Relaxed structures from a DFT study of these cases:
- N in place of one Si atom in the top plane of the Si-terminated C49-TiSi2(021) surface; axes a < c < b
- N in place of one Si atom 0.3 Å below the Si-terminated C49-TiSi2(021) surface; axes a < c < b
- N in place of one Si atom 5.1 Å below the Si-terminated C49-TiSi2(021) surface; axes a < c < b
- N in place of one Si atom 5.4 Å below the Si-terminated C49-TiSi2(021) surface; axes a < c < b

They can include metastable forms, forms that only their symmetry keeps from distorting, and reference structures, such as a clean host or a free molecule. Many lattices were held, and may come from another functional. Learned potentials proposed many of the starting structures, and made any amorphous part.

A slab (1 N, 47 Si and 24 Ti atoms), relaxed in rev-vdW-DF2 with the first 24 atoms held:
72
Lattice="9.3262 0 0 -3.2944 8.7249 0 0 0 25.3" pbc="T T F"
Si 5.663 0.383 5.5
Si 7.674 3.291 5.5
Si 0.358 6.2 5.5
Si 3.088 2.163 5.871
Si 5.099 5.072 5.871
Si -2.217 7.98 5.871
Ti 8.273 0.728 6.526
Ti 0.958 3.636 6.526
Ti 2.968 6.545 6.526
Ti 5.544 2.615 6.798
Ti -1.771 5.523 6.798
Ti 0.239 8.431 6.798
Si 1.403 1.179 7.454
Si 3.414 4.087 7.454
Si 5.425 6.996 7.454
Si 6.144 0.051 7.824
Si 8.154 2.959 7.824
Si 0.839 5.868 7.824
Si 4.296 1.328 8.66
Si 6.307 4.237 8.66
Si -1.009 7.145 8.66
Si 9.037 0.2 9.031
Si 1.721 3.109 9.031
Si 3.732 6.017 9.031
Ti 6.912 1.663 9.702
Ti -0.398 4.579 9.702
Ti 1.614 7.481 9.705
Ti 2.172 0.648 10.013
Ti 4.186 3.555 10.005
Ti 6.195 6.461 10.005
Si 0.044 2.119 10.629
Si 2.067 5.028 10.644
Si 4.069 7.923 10.644
Si 4.769 0.993 10.986
Si 6.784 3.907 10.975
Si -0.528 6.821 10.986
Si 2.952 2.27 11.871
Si 4.94 5.181 11.853
Si -2.364 8.07 11.871
Si 7.671 1.135 12.216
Si 0.365 4.056 12.216
Si 2.372 6.957 12.259
Ti 5.545 2.619 12.819
Ti -1.775 5.52 12.819
Ti 0.263 8.415 12.868
Ti 0.812 1.588 13.127
Ti 2.834 4.522 13.185
Ti 4.813 7.385 13.185
Si 6.001 0.18 13.815
Si 8.005 3.062 13.777
Si 0.667 5.956 13.815
Si 3.504 1.869 14.199
Si 5.461 4.821 14.157
Si -1.795 7.695 14.2
Si 9.003 0.27 14.992
Si 1.644 3.116 14.992
Si 3.673 6.058 15.322
Si 6.286 2.183 15.414
Si -1.105 4.982 15.413
Si 0.974 7.922 15.553
Ti 4.146 3.593 15.948
Ti 6.146 6.485 15.949
Ti 2.161 0.656 16.013
Ti -0.533 2.518 16.237
Ti 1.323 5.316 16.267
N 2.368 6.96 16.337
Ti 3.537 8.518 16.267
Si 4.718 1.232 17.019
Si 6.644 4.004 17.002
Si -0.771 6.784 17.02
Si 9.197 0.097 17.318
Si 1.875 2.997 17.318

A slab (1 N, 47 Si and 24 Ti atoms), relaxed in rev-vdW-DF2 with the first 24 atoms held:
72
Lattice="9.3262 0 0 -3.2944 8.7249 0 0 0 25.3" pbc="T T F"
Si 5.663 0.383 5.5
Si 7.674 3.291 5.5
Si 0.358 6.2 5.5
Si 3.088 2.163 5.871
Si 5.099 5.072 5.871
Si -2.217 7.98 5.871
Ti 8.273 0.728 6.526
Ti 0.958 3.636 6.526
Ti 2.968 6.545 6.526
Ti 5.544 2.615 6.798
Ti -1.771 5.523 6.798
Ti 0.239 8.431 6.798
Si 1.403 1.179 7.454
Si 3.414 4.087 7.454
Si 5.425 6.996 7.454
Si 6.144 0.051 7.824
Si 8.154 2.959 7.824
Si 0.839 5.868 7.824
Si 4.296 1.328 8.66
Si 6.307 4.237 8.66
Si -1.009 7.145 8.66
Si 9.037 0.2 9.031
Si 1.721 3.109 9.031
Si 3.732 6.017 9.031
Ti 6.915 1.666 9.702
Ti -0.401 4.577 9.698
Ti 1.612 7.481 9.703
Ti 2.174 0.644 10.007
Ti 4.19 3.557 10.004
Ti 6.195 6.461 10.011
Si 0.044 2.118 10.625
Si 2.061 5.024 10.631
Si 4.069 7.93 10.64
Si 4.779 0.993 10.988
Si 6.784 3.908 10.986
Si -0.531 6.813 10.985
Si 2.956 2.263 11.857
Si 4.959 5.172 11.875
Si -2.356 8.068 11.883
Si 7.671 1.145 12.223
Si 0.353 4.061 12.214
Si 2.368 6.953 12.233
Ti 5.547 2.617 12.845
Ti -1.779 5.525 12.838
Ti 0.244 8.421 12.844
Ti 0.819 1.593 13.117
Ti 2.83 4.502 13.144
Ti 4.819 7.398 13.193
Si 5.994 0.148 13.806
Si 7.997 3.076 13.797
Si 0.68 5.962 13.808
Si 3.486 1.866 14.184
Si 5.483 4.829 14.23
Si -1.811 7.687 14.227
Si 8.989 0.334 14.971
Si 1.632 3.147 14.972
Si 3.636 6.01 15.153
Si 6.301 2.12 15.445
Si -1.069 5.034 15.47
Si 1.007 7.882 15.495
Ti 2.165 0.667 16.008
Ti 4.151 3.514 15.969
Ti -0.532 2.557 16.241
Ti 1.395 5.368 16.218
Ti 6.083 6.579 16.153
Ti 3.602 8.354 16.278
Si 4.718 1.054 16.982
Si 6.652 3.964 17.011
Si -0.618 6.886 17.035
Si 1.884 3.075 17.295
Si -0.079 0.311 17.425
N 5.005 7.544 17.439

A slab (1 N, 47 Si and 24 Ti atoms), relaxed in rev-vdW-DF2 with the first 24 atoms held:
72
Lattice="9.3262 0 0 -3.2944 8.7249 0 0 0 25.3" pbc="T T F"
Si 5.663 0.383 5.5
Si 7.674 3.291 5.5
Si 0.358 6.2 5.5
Si 3.088 2.163 5.871
Si 5.099 5.072 5.871
Si -2.217 7.98 5.871
Ti 8.273 0.728 6.526
Ti 0.958 3.636 6.526
Ti 2.968 6.545 6.526
Ti 5.544 2.615 6.798
Ti -1.771 5.523 6.798
Ti 0.239 8.431 6.798
Si 1.403 1.179 7.454
Si 3.414 4.087 7.454
Si 5.425 6.996 7.454
Si 6.144 0.051 7.824
Si 8.154 2.959 7.824
Si 0.839 5.868 7.824
Si 4.296 1.328 8.66
Si 6.307 4.237 8.66
Si -1.009 7.145 8.66
Si 9.037 0.2 9.031
Si 1.721 3.109 9.031
Si 3.732 6.017 9.031
Ti 6.914 1.671 9.701
Ti -0.405 4.578 9.698
Ti 1.606 7.483 9.701
Ti 2.171 0.643 10.003
Ti 4.187 3.558 10.003
Ti 6.194 6.463 10.01
Si 0.047 2.12 10.63
Si 2.054 5.024 10.63
Si 4.068 7.933 10.634
Si 4.778 0.995 10.983
Si 6.789 3.906 10.99
Si -0.529 6.81 10.99
Si 2.948 2.26 11.856
Si 4.97 5.159 11.885
Si -2.344 8.069 11.886
Si 7.671 1.145 12.216
Si 0.344 4.06 12.221
Si 2.365 6.961 12.216
Ti 5.536 2.609 12.838
Ti 0.241 8.441 12.838
Ti -1.771 5.523 12.858
Ti 0.809 1.597 13.136
Ti 2.813 4.496 13.136
Ti 4.829 7.407 13.146
Si 5.987 0.159 13.803
Si 7.965 3.058 13.831
Si 0.679 6.01 13.831
Si 3.435 1.924 14.192
Si 5.502 4.763 14.238
Si -1.785 7.711 14.239
Si 8.974 0.264 15.006
Si 1.522 3.246 14.957
Si 3.649 6.053 15.006
Si 6.254 2.052 15.463
Si -1.045 5.021 15.479
Si 1.017 7.967 15.463
Ti 6.137 6.503 16.027
Ti 2.211 0.811 16.135
Ti 4.044 3.462 16.135
Ti 3.543 8.296 16.189
Ti -0.582 2.5 16.263
Ti 1.477 5.478 16.263
Si 6.658 3.97 17.005
Si -0.635 6.91 17.004
Si 9.161 0.143 17.341
N 3.102 2.154 17.31
Si 3.829 5.921 17.342
Si 1.662 3.149 17.433

A slab (1 N, 47 Si and 24 Ti atoms), relaxed in rev-vdW-DF2 with the first 24 atoms held:
72
Lattice="9.3262 0 0 -3.2944 8.7249 0 0 0 25.3" pbc="T T F"
Si 5.663 0.383 5.5
Si 7.674 3.291 5.5
Si 0.358 6.2 5.5
Si 3.088 2.163 5.871
Si 5.099 5.072 5.871
Si -2.217 7.98 5.871
Ti 8.273 0.728 6.526
Ti 0.958 3.636 6.526
Ti 2.968 6.545 6.526
Ti 5.544 2.615 6.798
Ti -1.771 5.523 6.798
Ti 0.239 8.431 6.798
Si 1.403 1.179 7.454
Si 3.414 4.087 7.454
Si 5.425 6.996 7.454
Si 6.144 0.051 7.824
Si 8.154 2.959 7.824
Si 0.839 5.868 7.824
Si 4.296 1.328 8.66
Si 6.307 4.237 8.66
Si -1.009 7.145 8.66
Si 9.037 0.2 9.031
Si 1.721 3.109 9.031
Si 3.732 6.017 9.031
Ti 6.92 1.663 9.629
Ti -0.4 4.596 9.669
Ti 1.59 7.475 9.669
Ti 2.167 0.642 10.02
Ti 4.202 3.542 9.963
Ti 6.196 6.471 10.02
Si 0.007 2.118 10.632
Si 2.066 5.019 10.601
Si 4.053 7.971 10.632
Si 4.903 0.963 11.009
Si 6.862 3.798 11.009
Si -0.515 6.803 10.964
Si 3.047 2.258 11.831
Si 4.995 5.076 11.831
Si -2.35 8.072 11.963
Si 0.332 4.083 12.173
Si 2.329 6.972 12.173
Ti 5.544 2.614 12.85
Ti -1.785 5.545 12.814
Ti 0.213 8.436 12.814
N 9.016 0.214 13.017
Ti 0.918 1.731 13.117
Ti 2.816 4.5 13.109
Ti 4.737 7.254 13.117
Si 6.028 0.182 13.719
Si 7.99 3.021 13.719
Si 0.697 5.965 13.804
Si 3.513 1.909 14.192
Si 5.486 4.764 14.191
Si -1.548 7.517 14.379
Si 9.036 0.2 14.877
Si 1.674 3.211 15.019
Si 3.619 6.024 15.019
Si 6.316 2.08 15.425
Si -1.021 4.947 15.412
Si 1.043 7.932 15.412
Ti 2.145 0.691 15.963
Ti 4.161 3.571 16.02
Ti 6.142 6.474 15.963
Ti -0.507 2.459 16.201
Ti 3.552 8.33 16.201
Ti 1.469 5.431 16.276
Si 4.709 1.033 16.994
Si 6.728 3.954 16.994
Si -0.637 6.888 16.968
Si 9.173 0.105 17.266
Si 1.849 3.025 17.327
Si 3.855 5.926 17.327

A slab (1 N, 47 Si and 24 Ti atoms), relaxed in rev-vdW-DF2 with the first 24 atoms held:
72
Lattice="9.3262 0 0 -3.2944 8.7249 0 0 0 25.3" pbc="T T F"
Si 5.663 0.383 5.5
Si 7.674 3.291 5.5
Si 0.358 6.2 5.5
Si 3.088 2.163 5.871
Si 5.099 5.072 5.871
Si -2.217 7.98 5.871
Ti 8.273 0.728 6.526
Ti 0.958 3.636 6.526
Ti 2.968 6.545 6.526
Ti 5.544 2.615 6.798
Ti -1.771 5.523 6.798
Ti 0.239 8.431 6.798
Si 1.403 1.179 7.454
Si 3.414 4.087 7.454
Si 5.425 6.996 7.454
Si 6.144 0.051 7.824
Si 8.154 2.959 7.824
Si 0.839 5.868 7.824
Si 4.296 1.328 8.66
Si 6.307 4.237 8.66
Si -1.009 7.145 8.66
Si 9.037 0.2 9.031
Si 1.721 3.109 9.031
Si 3.732 6.017 9.031
Ti 6.91 1.67 9.652
Ti -0.397 4.584 9.686
Ti 1.603 7.477 9.686
Ti 2.183 0.637 9.984
Ti 4.186 3.554 9.965
Ti 6.207 6.458 9.984
Si 2.058 5.025 10.614
Si -0.004 2.068 10.682
Si 4.096 7.999 10.682
Si 4.857 0.973 10.999
Si 6.837 3.837 10.999
Si -0.55 6.828 10.983
Si 2.95 2.248 11.819
Si 4.971 5.171 11.819
Si -2.415 8.117 11.84
Si 0.351 4.018 12.178
Si 2.396 6.978 12.178
Ti 5.386 2.724 12.75
Ti -1.758 5.487 12.837
Ti 0.278 8.431 12.837
Ti 2.816 4.501 13.128
Ti 0.913 1.58 13.154
Ti 4.877 7.312 13.154
Si 6.161 0.101 13.81
Si 8.114 2.925 13.809
Si 0.701 5.963 13.788
N 6.645 1.853 13.941
Si 3.467 1.904 14.191
Si 5.476 4.809 14.191
Si -1.806 7.696 14.172
Si 8.948 0.262 14.963
Si 1.65 3.18 15.021
Si 3.64 6.059 15.021
Si -1.014 4.961 15.429
Si 1.033 7.922 15.429
Si 6.365 2.047 15.786
Ti 2.144 0.655 15.987
Ti 6.177 6.488 15.987
Ti 4.16 3.572 16.054
Ti 1.48 5.424 16.256
Ti -0.437 2.517 16.375
Ti 3.523 8.245 16.375
Si 4.651 0.974 17.046
Si 6.763 4.03 17.045
Si -0.624 6.879 16.964
Si 9.214 0.078 17.286
Si 1.918 3.026 17.343
Si 3.879 5.861 17.343

A slab (1 N, 47 Si and 24 Ti atoms), relaxed in rev-vdW-DF2 with the first 24 atoms held:
72
Lattice="9.3262 0 0 -3.2944 8.7249 0 0 0 25.3" pbc="T T F"
Si 5.663 0.383 5.5
Si 7.674 3.291 5.5
Si 0.358 6.2 5.5
Si 3.088 2.163 5.871
Si 5.099 5.072 5.871
Si -2.217 7.98 5.871
Ti 8.273 0.728 6.526
Ti 0.958 3.636 6.526
Ti 2.968 6.545 6.526
Ti 5.544 2.615 6.798
Ti -1.771 5.523 6.798
Ti 0.239 8.431 6.798
Si 1.403 1.179 7.454
Si 3.414 4.087 7.454
Si 5.425 6.996 7.454
Si 6.144 0.051 7.824
Si 8.154 2.959 7.824
Si 0.839 5.868 7.824
Si 4.296 1.328 8.66
Si 6.307 4.237 8.66
Si -1.009 7.145 8.66
Si 9.037 0.2 9.031
Si 1.721 3.109 9.031
Si 3.732 6.017 9.031
Ti 6.912 1.669 9.726
Ti -0.395 4.581 9.725
Ti 1.579 7.492 9.712
Ti 2.227 0.634 9.915
Ti 4.171 3.573 10.018
Ti 6.188 6.444 9.976
Si 2.026 5.049 10.647
Si 0.043 2.091 10.696
Si 4.1 7.936 10.673
Si 4.768 1.007 11.004
Si 6.755 3.925 11.003
Si -0.731 6.908 10.992
N 1.511 1.188 11.628
Si 2.932 2.346 11.899
Si 4.942 5.235 11.885
Si 2.292 7.003 12.232
Si 7.617 1.159 12.282
Si 0.282 4.137 12.265
Ti 0.138 8.485 12.847
Ti 5.492 2.65 12.877
Ti -1.842 5.572 12.862
Ti 2.76 4.553 13.164
Ti 4.737 7.438 13.2
Ti 0.695 1.694 13.311
Si 5.909 0.193 13.84
Si 0.605 6.048 13.834
Si 7.901 3.127 13.859
Si -2.044 7.805 14.078
Si 5.424 4.849 14.242
Si 3.442 1.918 14.283
Si 3.559 6.127 15.036
Si 8.83 0.285 15.07
Si 1.597 3.256 15.078
Si 6.194 2.147 15.527
Si -1.111 5.085 15.487
Si 0.866 7.975 15.485
Ti 2.011 0.709 16.024
Ti 6.076 6.563 16.044
Ti 4.062 3.652 16.051
Ti -0.609 2.569 16.298
Ti 1.392 5.497 16.325
Ti 3.378 8.378 16.308
Si 4.574 1.096 17.065
Si 6.641 4.023 17.06
Si -0.706 6.934 17.052
Si 9.051 0.17 17.388
Si 1.767 3.085 17.388
Si 3.772 5.991 17.356

A slab (1 N, 47 Si and 24 Ti atoms), relaxed in rev-vdW-DF2 with the first 24 atoms held:
72
Lattice="9.3262 0 0 -3.2944 8.7249 0 0 0 25.3" pbc="T T F"
Si 5.663 0.383 5.5
Si 7.674 3.291 5.5
Si 0.358 6.2 5.5
Si 3.088 2.163 5.871
Si 5.099 5.072 5.871
Si -2.217 7.98 5.871
Ti 8.273 0.728 6.526
Ti 0.958 3.636 6.526
Ti 2.968 6.545 6.526
Ti 5.544 2.615 6.798
Ti -1.771 5.523 6.798
Ti 0.239 8.431 6.798
Si 1.403 1.179 7.454
Si 3.414 4.087 7.454
Si 5.425 6.996 7.454
Si 6.144 0.051 7.824
Si 8.154 2.959 7.824
Si 0.839 5.868 7.824
Si 4.296 1.328 8.66
Si 6.307 4.237 8.66
Si -1.009 7.145 8.66
Si 9.037 0.2 9.031
Si 1.721 3.109 9.031
Si 3.732 6.017 9.031
Ti 6.935 1.653 9.715
Ti -0.416 4.616 9.702
Ti 1.567 7.483 9.702
Ti 2.197 0.678 9.976
Ti 4.177 3.56 9.996
Ti 6.174 6.43 9.976
Si 0.079 2.141 10.619
Si 2.034 5.041 10.613
Si 4.057 7.895 10.619
Si 4.795 0.992 10.98
Si 6.797 3.889 10.98
Si -0.842 7.03 11.033
Si 2.986 2.244 11.865
Si 4.987 5.139 11.865
Si 7.68 1.138 12.194
Si 0.33 4.123 12.202
Si 2.292 6.959 12.202
Ti 5.589 2.583 12.856
Ti -1.8 5.49 12.858
Ti 0.26 8.469 12.858
N 9.041 0.197 13.076
Ti 2.812 4.503 13.124
Ti 0.874 1.745 13.164
Ti 4.709 7.291 13.164
Si 5.956 0.137 13.825
Si 8.007 3.105 13.824
Si 0.655 5.995 13.831
Si -1.807 7.697 14.081
Si 3.511 1.935 14.227
Si 5.461 4.757 14.227
Si 8.942 0.265 14.978
Si 1.655 3.236 15.048
Si 3.589 6.034 15.048
Si 6.268 2.114 15.497
Si -1.05 5.032 15.473
Si 0.953 7.93 15.473
Ti 2.087 0.682 15.929
Ti 6.131 6.532 15.929
Ti 4.115 3.602 16.082
Ti -0.539 2.513 16.251
Ti 1.442 5.45 16.348
Ti 3.49 8.342 16.252
Si 4.666 1.052 17.043
Si 6.695 3.988 17.043
Si -0.692 6.926 17.001
Si 9.154 0.119 17.333
Si 1.821 3.016 17.353
Si 3.853 5.956 17.353
